Relaxed surfaces of InSc2S4 (C2/m)

Miller indices refer to the conventional cell with roughly a = 19.1 Å, b = 3.7 Å, c = 9.2 Å, beta = 104.5°. A slab's termination, or an adsorbate's site, needn't be the most stable one. Unless it was free, the lattice is the bulk crystal's, which may come from another functional.

A (20-1) slab (8 In, 32 S and 16 Sc atoms), relaxed in r2SCAN with the first 22 atoms held:
56
Lattice="7.4782 0 0 1.8696 11.424 0 0 0 29.7618" pbc="T T F"
Sc 1.87 10.419 11.66
Sc 5.609 10.419 11.66
S 3.739 1.431 12.299
S 7.478 1.431 12.299
S 3.739 9.711 13.501
S 7.478 9.711 13.501
Sc 1.87 7.754 13.843
Sc 5.609 7.754 13.843
S 3.739 6.078 13.863
S 7.478 6.078 13.863
In 1.87 3.452 14.881
In 5.609 3.452 14.881
S 3.739 0.826 15.899
S 7.478 0.826 15.899
Sc 3.739 10.573 15.919
Sc 7.478 10.573 15.919
S 1.87 8.617 16.261
S 5.609 8.617 16.261
S 3.739 5.473 17.463
S 7.478 5.473 17.463
Sc 3.739 7.908 18.102
Sc 7.478 7.908 18.102
In 1.866 8.427 8.259
S 3.716 6.026 8.456
S 7.502 6.024 8.455
Sc 1.871 4.346 8.735
Sc 5.608 4.367 8.723
S 3.749 2.534 8.814
S 7.469 2.533 8.812
S 3.732 10.75 10.038
S 7.486 10.741 10.036
Sc 1.867 1.748 10.625
Sc 5.611 1.742 10.609
S 1.87 4.33 11.233
S 5.609 4.318 11.216
In 3.754 6.086 11.185
In 7.463 6.086 11.184
S 1.869 7.848 11.191
S 5.609 7.845 11.235
S 1.869 2.586 18.546
S 5.609 2.574 18.529
S 3.739 10.482 18.527
In 3.724 0.818 18.577
In 7.493 0.818 18.578
S 7.479 10.479 18.571
Sc 5.611 5.155 19.137
Sc 1.867 5.161 19.153
S 1.862 7.587 19.725
S 5.616 7.578 19.724
S 3.729 4.37 20.948
S 7.487 4.371 20.95
Sc 1.871 2.537 21.038
Sc 5.608 2.557 21.027
S 3.762 0.878 21.305
S 7.455 0.879 21.307
In 7.482 9.9 21.503

A (20-1) slab (4 In, 16 S and 8 Sc atoms), relaxed in r2SCAN with the first 9 atoms held:
28
Lattice="3.7391 0 0 1.8696 11.424 0 0 0 28.7438" pbc="T T F"
Sc 1.87 10.419 11.66
S 3.739 1.431 12.299
S 3.739 9.711 13.501
Sc 1.87 7.754 13.843
S 3.739 6.078 13.863
In 1.87 3.452 14.881
S 3.739 0.826 15.899
Sc 3.739 10.573 15.919
S 1.87 8.617 16.261
S 3.739 6.018 8.348
In 1.87 8.425 8.278
Sc 1.87 4.327 8.66
S 3.739 2.532 8.775
S 3.739 10.735 9.994
Sc 1.87 1.741 10.631
S 1.87 4.323 11.139
S 1.87 7.828 11.096
In 3.739 6.053 11.306
S 3.739 5.403 17.37
Sc 3.739 7.819 18.135
S 1.87 2.46 18.529
S 3.739 10.401 18.483
In 3.739 0.697 18.792
Sc 1.87 5.039 19.085
S 1.87 7.452 19.685
S 3.739 4.348 20.868
Sc 1.87 2.506 21.05
S 3.739 0.873 21.369

A (100) slab (8 In, 32 S and 16 Sc atoms), relaxed in r2SCAN with the first 32 atoms held:
56
Lattice="7.4782 0 0 0 9.136 0 0 0 33.4838" pbc="T T F"
S 1.87 0.196 11.738
S 5.609 0.196 11.738
S 0 6.45 12.454
S 3.739 6.45 12.454
Sc 1.87 4.541 12.948
Sc 5.609 4.541 12.948
S 0 3.002 13.596
S 3.739 3.002 13.596
Sc 1.87 7.867 13.846
Sc 5.609 7.867 13.846
S 0 8.858 15.198
S 3.739 8.858 15.198
S 1.87 5.673 15.275
S 5.609 5.673 15.275
In 1.87 2.078 16.742
In 5.609 2.078 16.742
In 0 6.646 16.742
In 3.739 6.646 16.742
S 1.87 7.619 18.209
S 5.609 7.619 18.209
S 0 4.434 18.286
S 3.739 4.434 18.286
Sc 1.87 5.425 19.638
Sc 5.609 5.425 19.638
S 0 1.154 19.888
S 3.739 1.154 19.888
Sc 1.87 8.751 20.535
Sc 5.609 8.751 20.535
S 0 6.841 21.03
S 3.739 6.841 21.03
S 1.87 3.96 21.746
S 5.609 3.96 21.746
In 7.176 4.541 8.336
In 1.867 0.353 8.392
S 4.064 0.967 8.853
S 7.167 1.031 8.856
S 1.85 7.052 8.926
S 5.66 6.759 9.116
Sc 3.867 7.851 10.292
Sc 7.375 7.92 10.333
S 1.847 3.636 10.589
S 5.621 3.616 10.632
Sc 3.722 2.087 11.208
Sc 0.016 2.063 11.274
Sc 0.016 2.093 22.21
Sc 3.722 2.069 22.276
S 1.847 0.52 22.895
S 5.621 0.54 22.851
Sc 3.867 5.441 23.192
Sc 7.375 5.372 23.151
S 5.66 6.532 24.368
S 7.167 3.125 24.628
S 4.064 3.189 24.631
S 1.85 6.24 24.558
In 1.867 3.802 25.092
In 7.176 8.751 25.148

A (40-1) slab (12 In, 48 S and 24 Sc atoms), relaxed in r2SCAN with the first 30 atoms held:
84
Lattice="7.4782 0 0 1.8696 18.3141 0 0 0 28.8058" pbc="T T F"
In 3.739 10.441 12.085
In 7.478 10.441 12.085
S 1.87 12.024 12.856
S 5.609 12.024 12.856
S 3.739 15.177 12.947
S 7.478 15.177 12.947
S 3.739 0.224 13.124
S 7.478 0.224 13.124
Sc 1.87 2.151 13.606
Sc 5.609 2.151 13.606
S 3.739 3.692 14.268
S 7.478 3.692 14.268
Sc 1.87 14.18 14.286
Sc 5.609 14.18 14.286
In 1.87 6.505 14.403
In 5.609 6.505 14.403
S 3.739 9.318 14.538
S 7.478 9.318 14.538
Sc 3.739 17.144 14.52
Sc 7.478 17.144 14.52
Sc 1.87 10.859 15.2
Sc 5.609 10.859 15.2
S 3.739 12.786 15.681
S 7.478 12.786 15.681
S 1.87 16.147 15.858
S 5.609 16.147 15.858
S 1.87 0.986 15.95
S 5.609 0.986 15.95
In 3.739 2.569 16.721
In 7.478 2.569 16.721
In 1.862 0.862 8.062
S 4.084 1.516 8.149
S 7.136 1.572 8.123
S 1.877 4.703 8.236
S 5.605 4.763 8.259
S 3.725 8.198 8.453
S 7.488 8.197 8.451
Sc 5.61 9.848 9.122
Sc 1.861 9.871 9.126
Sc 7.476 3.761 9.547
Sc 3.747 3.741 9.554
S 3.762 11.519 9.564
S 7.448 11.526 9.571
Sc 1.875 6.683 9.736
Sc 5.605 6.687 9.775
S 3.715 17.289 9.771
S 7.526 17.127 10.112
In 5.529 13.729 10.255
In 1.768 14.962 10.356
Sc 3.859 0.385 10.532
Sc 7.373 0.468 10.527
S 1.876 2.344 11.001
S 5.6 2.37 11.06
S 3.731 5.72 11.137
S 7.488 5.728 11.135
S 1.869 8.83 11.381
S 5.608 8.827 11.399
S 1.87 4.18 17.425
S 5.61 4.183 17.406
S 3.729 7.282 17.671
S 7.487 7.29 17.669
S 5.617 10.64 17.746
S 1.863 10.666 17.805
Sc 3.844 12.542 18.279
Sc 7.358 12.625 18.274
In 3.841 16.362 18.45
In 7.558 17.595 18.551
S 5.56 14.198 18.694
Sc 5.612 6.323 19.031
S 1.893 14.035 19.035
Sc 1.865 6.327 19.07
S 3.77 1.484 19.235
S 7.456 1.491 19.241
Sc 3.742 9.249 19.259
Sc 7.471 9.269 19.252
Sc 1.878 3.139 19.68
Sc 5.607 3.162 19.684
S 3.729 4.813 20.355
S 7.492 4.812 20.353
S 5.612 8.247 20.547
S 1.862 8.307 20.57
S 4.081 11.438 20.682
S 7.133 11.494 20.656
In 1.877 12.148 20.744

A (201) slab (8 In, 32 S and 16 Sc atoms), relaxed in r2SCAN with the first 22 atoms held:
56
Lattice="7.4782 0 0 1.8696 14.883 0 0 0 26.3077" pbc="T T F"
S 1.87 13.391 11.274
S 5.609 13.391 11.274
Sc 1.87 0.114 11.728
Sc 5.609 0.114 11.728
Sc 3.739 4.375 11.802
Sc 7.478 4.375 11.802
S 3.739 6.981 12.055
S 7.478 6.981 12.055
S 3.739 1.915 12.534
S 7.478 1.915 12.534
In 3.739 10.705 13.154
In 7.478 10.705 13.154
S 1.87 4.612 13.774
S 5.609 4.612 13.774
S 3.739 14.429 14.252
S 7.478 14.429 14.252
Sc 1.87 2.152 14.506
Sc 5.609 2.152 14.506
Sc 3.739 6.413 14.58
Sc 7.478 6.413 14.58
S 1.87 8.019 15.034
S 5.609 8.019 15.034
S 3.756 12.188 7.991
S 7.461 12.19 7.989
In 7.477 2.837 8.249
S 3.74 7.663 8.514
S 7.478 7.667 8.504
Sc 1.87 13.711 8.884
Sc 5.608 13.772 8.871
S 1.838 0.595 9.181
S 5.64 0.595 9.181
Sc 3.743 10.057 9.2
Sc 7.474 10.059 9.197
S 1.853 4.462 10.13
S 5.625 4.46 10.129
In 1.864 7.123 10.2
In 5.614 7.12 10.2
S 1.868 9.94 10.735
S 5.61 9.931 10.745
S 1.871 11.47 15.573
S 5.607 11.479 15.563
In 1.875 14.287 16.108
In 5.603 14.289 16.108
S 3.723 2.067 16.179
S 7.495 2.065 16.178
S 3.708 5.932 17.127
S 7.509 5.932 17.127
Sc 3.743 11.351 17.111
Sc 7.474 11.353 17.107
Sc 5.609 7.638 17.437
Sc 1.869 7.699 17.424
S 3.739 13.743 17.804
S 7.478 13.747 17.793
In 1.871 3.69 18.059
S 3.756 9.22 18.319
S 7.461 9.222 18.317
